Relaxed structures from a DFT study of interstitial H near the interface of Si4O5N2 on Si(001)

They can include metastable forms and reference structures, such as a clean host or a free molecule. Learned potentials proposed many of the starting structures, and made any amorphous part.

A periodic cell (H7N22O54Si154, charge +1), relaxed in HSE06:
237
Lattice="11.5491 0 0 0 11.5491 0 -0.5436 -0.5228 28.8671" pbc="T T T"
O 10.914 7.275 0.16
O 0.39 11.342 0.321
O 3.301 11.31 0.339
Si 10.299 11.409 0.51
Si 9.298 3.826 0.565
O 5.154 6.024 0.608
Si 4.941 11.241 0.624
Si 2.197 3.558 0.657
Si 4.574 7.531 0.671
Si 5.182 3.283 0.823
Si 9.472 7.436 0.993
Si 2.274 7.574 1.028
Si 1.844 11.341 1.126
Si 9.563 1.779 1.816
O 5.545 8.063 1.866
Si 5.467 5.229 2.043
Si 1.797 5.515 2.035
Si 9.555 9.565 1.96
Si 5.48 1.452 2.128
Si 1.843 1.82 2.23
Si 9.38 5.505 2.222
Si 5.531 9.657 2.292
Si 1.816 9.412 2.382
Si 7.581 1.709 3.254
Si 11.357 1.847 3.404
Si 11.402 5.546 3.425
Si 7.392 5.59 3.414
Si 7.618 9.641 3.384
Si 3.649 5.553 3.512
Si 11.337 9.442 3.512
Si 3.698 1.714 3.628
Si 3.686 9.56 3.741
Si 7.497 3.634 4.726
Si 7.5 7.599 4.695
Si 7.583 -0.076 4.809
Si 11.38 3.687 4.848
Si 11.354 7.486 4.807
Si 11.362 11.438 4.771
Si 3.699 3.674 4.911
Si 3.696 7.506 4.871
Si 3.637 11.441 5.051
Si 9.418 3.678 6.146
Si 9.406 7.52 6.126
Si 1.743 3.666 6.226
Si 5.645 3.655 6.206
Si 1.733 7.524 6.18
Si 5.642 7.545 6.172
Si 1.66 11.428 6.244
Si 5.658 11.418 6.209
Si 9.478 11.433 6.179
Si 5.649 5.613 7.533
Si 9.435 5.607 7.513
Si 1.698 9.469 7.521
Si 5.617 9.472 7.533
Si 9.449 9.47 7.494
Si 1.718 1.768 7.606
Si 5.627 1.753 7.587
Si 9.458 1.778 7.56
Si 1.731 5.612 7.56
Si 3.646 9.504 8.842
Si 3.677 1.739 8.908
Si 7.541 1.741 8.929
Si 3.69 5.596 8.884
Si 7.548 5.584 8.907
Si 11.351 5.624 8.922
Si 7.538 9.489 8.885
Si 11.353 9.484 8.898
Si 11.362 1.774 8.952
Si 3.576 7.586 10.188
Si 7.598 7.553 10.207
Si -0.176 -0.164 10.305
Si 3.641 -0.178 10.278
Si 7.545 -0.174 10.312
Si -0.175 3.691 10.287
Si 3.677 3.658 10.253
Si 7.533 3.659 10.265
Si -0.184 7.588 10.265
Si 5.571 7.339 11.345
Si 5.569 -0.14 11.624
Si 5.602 3.623 11.603
Si 9.441 3.64 11.612
Si 1.767 3.653 11.629
Si 9.464 7.604 11.642
Si 1.755 -0.165 11.688
Si 9.464 -0.148 11.685
Si 1.726 7.555 11.665
H 5.781 8.395 12.577
Si 9.485 5.607 12.838
Si 5.534 5.594 12.853
Si 5.567 1.743 13.032
Si 1.746 5.579 12.958
Si 1.742 1.76 13.06
Si 9.448 1.767 13.057
Si 1.794 9.47 13.076
Si 9.448 9.508 13.077
Si 5.615 9.805 13.332
Si 7.518 5.794 14.024
Si -0.216 5.44 14.254
Si 3.681 5.677 14.3
Si -0.184 1.716 14.445
Si 7.491 1.74 14.388
Si 3.667 1.821 14.437
Si -0.154 9.424 14.408
Si 3.652 9.481 14.59
Si 7.618 9.681 14.602
Si 7.327 3.883 15.282
Si -0.127 7.365 15.532
Si 7.52 7.554 15.585
Si 3.609 3.82 15.745
Si -0.191 -0.226 15.813
Si -0.269 3.621 15.839
Si 3.713 -0.062 15.851
Si 3.741 7.462 15.879
Si 7.636 0.043 16.106
Si 9.062 3.872 16.753
Si 5.622 4.456 16.797
Si 9.481 7.084 16.776
Si 1.682 6.878 16.932
Si 1.722 0.214 17.045
H 1.687 1.712 17.016
Si 5.787 6.805 16.958
Si 1.699 4.375 17.07
Si 5.571 -0.016 17.335
N 9.288 5.437 17.417
Si 9.689 -0.017 17.499
O 8.286 2.766 17.762
O 1.393 7.851 18.224
O 5.356 10.132 18.212
O 6.037 3.963 18.336
N 5.636 1.368 18.435
N 9.751 7.648 18.403
O 10.252 1.133 18.546
O 1.983 3.712 18.547
O 6.298 6.989 18.503
O 9.468 10.245 18.453
Si 6.894 2.611 18.61
Si 9.695 6.025 18.954
Si 1.844 -0.036 19.379
Si 9.381 8.951 19.421
O 11.13 5.473 19.459
N 3.559 -0.086 19.611
O 3.42 8.684 19.561
Si 4.426 9.958 19.561
Si 1.815 8.385 19.687
Si 4.534 1.34 19.804
Si 7.141 7.079 19.894
N 1.048 1.501 19.96
Si 1.922 3.054 20.036
N 7.797 8.683 20.019
N 1.192 10.001 20.049
Si 10.873 1.329 20.055
O 7.405 2.32 20.103
N 8.484 5.942 20.129
N 3.479 2.538 20.58
O 1.358 7.117 20.672
O 10.381 9.033 20.744
O 7.553 -0.291 20.828
Si 0.441 5.723 20.82
O 5.411 9.722 20.814
O 10.616 -0.008 20.91
O 10.148 2.496 20.915
H 6.133 6.851 20.931
O 1.32 4.315 20.962
Si 7.012 9.755 21.084
Si 7.044 1.198 21.241
Si -0.094 10.194 21.182
N 5.364 1.178 21.343
Si 9.014 5.66 21.739
N 10.748 5.892 22.03
H 2.904 0.528 22.087
Si 3.878 1.622 22.084
O 8.635 4.166 22.217
Si 9.25 2.68 22.278
O 7.984 1.675 22.46
O 8.083 6.703 22.553
O 7.305 9.271 22.61
O 0.548 10.364 22.667
Si 7.215 7.818 23.324
O 5.63 7.433 23.371
O 10.159 2.446 23.579
O 3.953 2.047 23.652
H 1.233 4.719 23.737
Si 10.954 6.171 23.724
O 10.798 7.75 24.088
Si 1.007 10.887 24.162
H 7.074 4.374 24.345
N 0.848 5.458 24.309
O 3.226 8.085 24.346
O 2.507 -0.054 24.364
O 9.632 5.545 24.443
O 0.041 0.544 24.612
Si 4.705 7.51 24.696
Si 3.581 1.04 24.918
Si 10.483 1.658 24.949
N 7.82 7.749 24.924
N 0.881 9.484 25.128
N 7.109 4.952 25.171
Si 8.377 6.091 25.314
O 4.905 0.26 25.424
O 4.607 6.026 25.378
Si 10.909 8.755 25.36
Si 2.194 8.493 25.549
O 9.785 9.905 25.461
O 9.21 0.911 25.615
N 5.371 8.615 25.834
O 11.01 2.765 25.988
Si 1.341 5.541 25.961
Si 7.051 8.83 26.044
N 7.266 10.551 26.038
O 3.039 1.954 26.136
Si 5.737 5.144 26.171
O 1.801 7.067 26.212
Si 8.895 11.011 26.259
O 2.47 4.465 26.39
Si 5.92 -0.087 26.658
O 10.895 7.909 26.731
O 2.952 9.358 26.669
N 5.096 3.676 26.8
N 8.873 6.163 26.935
Si 3.402 3.291 27.011
N -0.003 5.245 27.005
Si 4.447 9.093 27.184
O 6.466 1.293 27.306
Si -0.403 3.608 27.35
O 6.3 6.026 27.424
Si 10.461 6.505 27.422
O 7.45 8.377 27.557
Si 6.068 2.748 27.929
Si 7.631 6.793 27.94
N 5.09 10.533 27.887
O 9.218 11.01 27.853
O 0.705 2.837 28.225
O 9.872 3.583 28.309
O 4.376 7.897 28.251
O 7.418 3.422 28.503
H 1.211 7.281 28.539
N 3.183 2.993 28.728

A periodic cell (H7N22O54Si154, net moment 1 μB), relaxed in HSE06:
237
Lattice="11.5491 0 0 0 11.5491 0 -0.5436 -0.5228 28.8671" pbc="T T T"
O 10.911 7.27 0.157
O 0.388 11.328 0.313
O 3.3 11.292 0.33
Si 10.296 11.396 0.509
Si 9.297 3.817 0.565
O 5.153 6.014 0.606
Si 4.939 11.231 0.626
Si 2.198 3.549 0.658
Si 4.572 7.521 0.669
Si 5.183 3.277 0.824
Si 9.47 7.426 0.995
Si 2.273 7.562 1.032
Si 1.842 11.327 1.121
Si 9.557 1.764 1.809
O 5.551 8.057 1.853
Si 5.466 5.221 2.045
Si 1.796 5.502 2.038
Si 9.552 9.555 1.962
Si 5.477 1.442 2.125
Si 1.843 1.805 2.222
Si 9.377 5.493 2.221
Si 5.53 9.647 2.293
Si 1.814 9.402 2.382
Si 7.578 1.695 3.253
Si 11.354 1.825 3.39
Si 11.4 5.53 3.427
Si 7.391 5.579 3.418
Si 7.616 9.629 3.389
Si 3.648 5.54 3.515
Si 11.334 9.428 3.513
Si 3.695 1.7 3.626
Si 3.684 9.546 3.742
Si 7.494 3.618 4.726
Si 7.498 7.586 4.701
Si 7.58 -0.087 4.814
Si 11.375 3.657 4.834
Si 11.352 7.472 4.807
Si 11.36 11.424 4.772
Si 3.697 3.658 4.912
Si 3.694 7.494 4.875
Si 3.637 11.428 5.051
Si 9.421 3.655 6.137
Si 9.406 7.504 6.129
Si 1.731 3.637 6.212
Si 5.642 3.641 6.208
Si 1.728 7.507 6.181
Si 5.64 7.531 6.178
Si 1.659 11.412 6.245
Si 5.656 11.405 6.216
Si 9.477 11.419 6.183
Si 1.717 5.579 7.538
Si 5.645 5.597 7.537
Si 9.435 5.58 7.501
Si 1.7 9.455 7.525
Si 5.616 9.459 7.542
Si 9.445 9.456 7.498
Si 5.626 1.741 7.594
Si 1.721 1.751 7.611
Si 9.454 1.764 7.566
Si 3.679 1.722 8.922
Si 7.538 1.728 8.943
Si 3.664 5.573 8.86
Si 7.557 5.572 8.897
Si 11.348 5.614 8.915
Si 3.643 9.483 8.853
Si 7.539 9.472 8.895
Si 11.353 9.473 8.9
Si 11.362 1.764 8.956
Si 3.575 7.536 10.154
Si 7.586 7.522 10.193
Si -0.175 -0.173 10.312
Si -0.177 3.685 10.288
Si 3.681 3.653 10.253
Si 7.524 3.656 10.268
Si -0.186 7.577 10.267
Si 3.659 11.351 10.294
Si 7.532 11.359 10.325
Si 5.56 7.316 11.292
Si 5.598 3.637 11.62
Si 9.436 3.642 11.611
Si 1.768 3.653 11.628
Si 1.738 7.555 11.649
Si 9.451 7.608 11.633
Si 1.762 -0.172 11.691
Si 9.461 -0.154 11.689
Si 5.573 -0.145 11.666
H 5.716 8.477 12.488
Si 5.532 5.62 12.824
Si 9.479 5.614 12.836
Si 5.569 1.75 13.026
Si 1.75 5.585 12.952
Si 1.745 1.76 13.06
Si 9.445 1.769 13.057
Si 1.814 9.465 13.08
Si 9.447 9.506 13.088
Si 5.637 9.832 13.393
Si 7.507 5.812 14.017
Si -0.215 5.45 14.246
Si 3.692 5.696 14.29
Si -0.184 1.72 14.442
Si 7.487 1.749 14.389
Si 3.672 1.831 14.436
Si -0.142 9.431 14.402
Si 3.665 9.513 14.608
Si 7.623 9.711 14.621
Si 7.331 3.897 15.275
Si -0.121 7.373 15.529
Si 7.527 7.574 15.579
Si 3.612 3.836 15.735
Si -0.195 -0.221 15.814
Si -0.266 3.631 15.832
Si 3.698 -0.043 15.863
Si 3.741 7.48 15.871
Si 7.649 0.058 16.114
Si 9.064 3.887 16.747
Si 5.625 4.469 16.79
Si 9.483 7.098 16.768
Si 5.79 6.818 16.947
Si 1.691 6.886 16.927
Si 1.709 0.248 17.049
H 1.637 1.744 17.044
Si 1.704 4.385 17.064
Si 5.571 -0.001 17.327
N 9.294 5.45 17.415
Si 9.684 0.006 17.503
O 8.293 2.789 17.773
O 1.396 7.855 18.227
O 5.359 10.15 18.22
O 6.036 3.976 18.336
N 5.64 1.381 18.44
N 9.754 7.662 18.404
O 6.297 7.002 18.5
O 9.476 10.266 18.467
O 10.258 1.149 18.559
Si 6.896 2.627 18.608
O 1.984 3.729 18.552
Si 9.699 6.039 18.948
Si 1.842 -0.02 19.374
Si 9.384 8.964 19.418
O 11.131 5.485 19.462
N 3.557 -0.072 19.62
O 3.42 8.698 19.568
Si 4.426 9.974 19.561
Si 1.815 8.398 19.684
Si 4.536 1.352 19.802
Si 7.143 7.091 19.884
N 1.051 1.518 19.976
Si 1.925 3.069 20.036
N 7.8 8.694 20.019
N 1.192 10.012 20.049
Si 10.879 1.343 20.062
O 7.404 2.334 20.107
N 8.487 5.953 20.126
N 3.483 2.552 20.583
O 1.358 7.132 20.679
O 10.379 9.045 20.748
O 7.554 -0.282 20.837
Si 0.445 5.736 20.817
O 5.41 9.734 20.818
O 10.622 0.008 20.924
O 10.149 2.508 20.923
H 6.141 6.862 20.928
O 1.326 4.331 20.968
Si 7.012 9.763 21.082
Si 7.042 1.209 21.239
Si -0.093 10.203 21.179
N 5.364 1.187 21.346
Si 9.015 5.668 21.731
N 10.749 5.897 22.029
H 2.899 0.54 22.088
Si 3.876 1.63 22.08
O 8.635 4.177 22.221
Si 9.246 2.689 22.279
O 7.978 1.687 22.463
O 8.087 6.706 22.557
O 7.302 9.274 22.61
O 0.548 10.362 22.669
Si 7.215 7.821 23.32
O 5.63 7.431 23.369
O 10.152 2.45 23.584
O 3.952 2.049 23.654
H 1.252 4.74 23.722
Si 10.954 6.17 23.721
O 10.798 7.749 24.086
Si 1.005 10.887 24.16
H 7.074 4.377 24.336
N 0.847 5.456 24.308
O 3.224 8.079 24.343
O 2.504 -0.054 24.364
O 9.635 5.545 24.446
O 0.038 0.543 24.612
Si 4.704 7.505 24.693
Si 3.58 1.04 24.916
Si 10.477 1.657 24.949
N 7.818 7.748 24.921
N 0.88 9.483 25.128
N 7.109 4.95 25.166
Si 8.376 6.091 25.31
O 4.902 0.255 25.423
O 4.607 6.02 25.372
Si 10.908 8.754 25.358
Si 2.192 8.49 25.545
O 9.784 9.903 25.456
O 9.206 0.907 25.614
N 5.368 8.609 25.832
O 11.005 2.76 25.99
Si 1.34 5.537 25.959
Si 7.048 8.825 26.043
N 7.263 10.545 26.034
O 3.038 1.952 26.134
Si 5.737 5.139 26.167
O 1.801 7.064 26.21
Si 8.892 11.005 26.257
O 2.471 4.463 26.387
Si 5.916 -0.094 26.657
O 10.893 7.907 26.728
O 2.952 9.357 26.663
N 5.096 3.671 26.797
N 8.871 6.161 26.932
Si 3.401 3.288 27.012
N -0.005 5.242 27
Si 4.445 9.085 27.184
O 6.462 1.287 27.303
Si -0.403 3.604 27.351
O 6.3 6.021 27.418
Si 10.459 6.502 27.42
O 7.446 8.371 27.555
O 9.216 10.998 27.848
Si 6.067 2.742 27.929
Si 7.63 6.788 27.941
N 5.089 10.524 27.885
O 0.71 2.835 28.218
O 4.367 7.883 28.242
O 9.875 3.581 28.312
O 7.423 3.413 28.49
H 1.214 7.265 28.54
N 3.184 2.988 28.725

A periodic cell (H7N22O54Si154, charge -1), relaxed in HSE06:
237
Lattice="11.5491 0 0 0 11.5491 0 -0.5436 -0.5228 28.8671" pbc="T T T"
O 10.913 7.277 0.159
O 0.391 11.341 0.323
O 3.299 11.304 0.338
Si 10.299 11.406 0.524
Si 9.3 3.822 0.574
O 5.152 6.023 0.612
Si 4.94 11.24 0.638
Si 2.199 3.557 0.665
Si 4.573 7.531 0.678
Si 5.183 3.285 0.834
Si 9.474 7.436 1.005
Si 2.275 7.573 1.046
Si 1.844 11.339 1.136
Si 9.562 1.777 1.826
O 5.562 8.07 1.85
Si 1.8 5.511 2.048
Si 9.555 9.565 1.977
Si 5.48 1.453 2.137
Si 5.468 5.232 2.055
Si 1.846 1.819 2.238
Si 9.38 5.502 2.229
Si 5.534 9.657 2.306
Si 1.817 9.414 2.398
Si 7.581 1.706 3.272
Si 11.358 1.847 3.411
Si 11.402 5.544 3.437
Si 7.394 5.589 3.429
Si 7.618 9.64 3.406
Si 3.652 5.55 3.528
Si 11.338 9.442 3.531
Si 3.7 1.711 3.643
Si 3.689 9.555 3.756
Si 7.496 3.632 4.744
Si 7.5 7.595 4.718
Si 7.584 -0.076 4.833
Si 11.355 7.482 4.823
Si 11.364 11.443 4.787
Si 3.704 3.671 4.93
Si 11.379 3.683 4.859
Si 3.699 7.502 4.893
Si 3.645 11.438 5.068
Si 9.41 7.522 6.148
Si 1.742 3.666 6.237
Si 5.648 3.655 6.232
Si 9.42 3.681 6.164
Si 1.732 7.525 6.199
Si 5.643 7.545 6.2
Si 5.661 11.405 6.24
Si 9.484 11.434 6.199
Si 1.663 11.426 6.259
Si 9.425 5.608 7.536
Si 1.715 9.472 7.542
Si 9.439 9.474 7.516
Si 5.63 1.749 7.611
Si 1.727 1.77 7.621
Si 9.454 1.781 7.581
Si 1.739 5.608 7.574
Si 5.651 5.611 7.565
Si 5.62 9.463 7.577
Si 3.679 1.736 8.937
Si 3.683 5.596 8.911
Si 7.551 5.593 8.947
Si 11.354 5.626 8.931
Si 3.647 9.476 8.884
Si 7.542 9.467 8.928
Si 11.358 9.481 8.901
Si 7.541 1.741 8.963
Si 11.367 1.773 8.966
Si 3.618 7.55 10.225
Si -0.172 -0.17 10.318
Si 3.666 -0.185 10.294
Si 7.524 -0.18 10.331
Si -0.174 3.692 10.3
Si 3.697 3.66 10.271
Si 7.509 3.665 10.291
Si 7.585 7.538 10.255
Si -0.167 7.588 10.277
H 5.628 9.335 10.536
Si 5.589 7.927 11.424
Si 9.434 3.649 11.619
Si 1.775 3.659 11.637
Si 9.477 7.6 11.629
Si 1.768 -0.171 11.688
Si 5.568 -0.182 11.67
Si 9.457 -0.152 11.685
Si 5.595 3.733 11.661
Si 1.747 7.545 11.653
Si 5.518 5.838 12.732
Si 9.474 5.618 12.849
Si 5.562 1.768 12.996
Si 1.762 5.585 12.97
Si 1.749 1.757 13.06
Si 9.44 1.766 13.056
Si 1.816 9.458 13.078
Si 9.444 9.496 13.078
Si 5.625 9.554 13.178
Si 7.472 5.803 13.991
Si -0.214 5.44 14.246
Si 3.732 5.685 14.273
Si -0.185 1.717 14.436
Si 7.472 1.746 14.375
Si 3.683 1.828 14.428
Si -0.147 9.421 14.391
Si 7.565 9.644 14.547
Si 3.71 9.47 14.555
Si 7.327 3.894 15.258
Si -0.122 7.366 15.525
Si 7.533 7.545 15.573
Si 3.612 3.828 15.726
Si -0.19 -0.23 15.802
Si 3.721 -0.079 15.819
Si -0.266 3.622 15.829
Si 3.736 7.466 15.861
Si 7.624 0.013 16.061
Si 9.059 3.874 16.73
Si 5.622 4.457 16.779
Si 9.482 7.08 16.76
Si 5.785 6.804 16.935
Si 1.695 6.873 16.915
Si 1.735 0.213 17.018
H 1.692 1.711 17.032
Si 1.707 4.376 17.051
Si 5.57 -0.024 17.306
N 9.292 5.432 17.416
Si 9.674 -0.023 17.471
O 8.29 2.77 17.757
O 1.394 7.833 18.228
O 5.357 10.134 18.216
O 6.033 3.959 18.329
N 5.639 1.359 18.428
N 9.755 7.644 18.402
O 10.238 1.123 18.542
O 1.979 3.723 18.548
O 6.291 6.984 18.498
O 9.47 10.248 18.454
Si 6.894 2.609 18.588
Si 9.696 6.022 18.942
Si 1.841 -0.038 19.349
Si 9.383 8.949 19.407
O 11.124 5.466 19.468
N 3.554 -0.088 19.618
O 3.418 8.684 19.574
Si 4.425 9.959 19.553
Si 1.813 8.381 19.678
Si 4.534 1.336 19.786
Si 7.14 7.078 19.873
Si 10.87 1.325 20.037
N 1.044 1.501 19.951
Si 1.918 3.053 20.023
N 7.8 8.681 20.014
N 1.189 9.998 20.041
O 7.403 2.319 20.091
N 8.486 5.943 20.127
N 3.476 2.534 20.573
O 1.357 7.117 20.682
O 10.375 9.036 20.744
O 7.554 -0.295 20.832
Si 0.444 5.72 20.815
O 5.409 9.722 20.814
O 10.62 -0.002 20.915
O 10.148 2.491 20.91
H 6.146 6.854 20.928
O 1.321 4.312 20.968
Si 7.011 9.75 21.072
Si 7.04 1.198 21.224
Si -0.095 10.194 21.168
N 5.362 1.176 21.335
Si 9.014 5.659 21.728
N 10.749 5.889 22.032
H 2.901 0.523 22.086
Si 3.875 1.617 22.067
O 8.641 4.165 22.219
Si 9.248 2.675 22.266
O 7.977 1.676 22.45
O 8.088 6.69 22.567
O 7.303 9.264 22.604
O 0.546 10.36 22.663
Si 7.216 7.814 23.318
O 5.63 7.427 23.374
O 3.952 2.04 23.642
O 10.149 2.437 23.578
H 1.268 4.759 23.717
Si 10.952 6.169 23.721
O 10.791 7.749 24.086
Si 1.004 10.884 24.153
H 7.075 4.38 24.343
N 0.847 5.459 24.311
O 3.226 8.079 24.347
O 2.503 -0.056 24.365
O 9.638 5.543 24.456
O 0.039 0.54 24.613
Si 4.707 7.507 24.699
Si 3.582 1.04 24.911
Si 10.479 1.655 24.947
N 7.818 7.75 24.922
N 0.88 9.481 25.124
N 7.11 4.952 25.173
Si 8.378 6.094 25.315
O 4.902 0.256 25.424
O 4.61 6.023 25.381
Si 10.908 8.753 25.358
Si 2.193 8.491 25.548
O 9.784 9.903 25.465
O 9.21 0.906 25.619
N 5.368 8.614 25.836
O 11.006 2.761 25.988
Si 1.34 5.539 25.963
Si 7.048 8.829 26.045
N 7.264 10.55 26.041
O 3.042 1.958 26.128
Si 5.74 5.142 26.176
O 1.804 7.065 26.215
Si 8.894 11.007 26.269
O 2.473 4.465 26.388
Si 5.914 -0.09 26.663
O 10.898 7.905 26.727
O 2.951 9.362 26.662
N 5.098 3.675 26.802
N 8.872 6.166 26.936
Si 3.403 3.29 27.016
N -0.005 5.242 27.002
Si 4.443 9.091 27.19
O 6.459 1.292 27.306
Si -0.402 3.603 27.353
O 6.304 6.026 27.425
Si 10.46 6.504 27.425
O 7.448 8.375 27.556
Si 6.067 2.747 27.94
Si 7.633 6.794 27.95
N 5.086 10.529 27.89
O 9.219 11.004 27.858
O 0.714 2.839 28.22
O 4.362 7.885 28.241
O 9.874 3.58 28.311
O 7.426 3.416 28.494
H 1.218 7.275 28.553
N 3.186 2.991 28.728
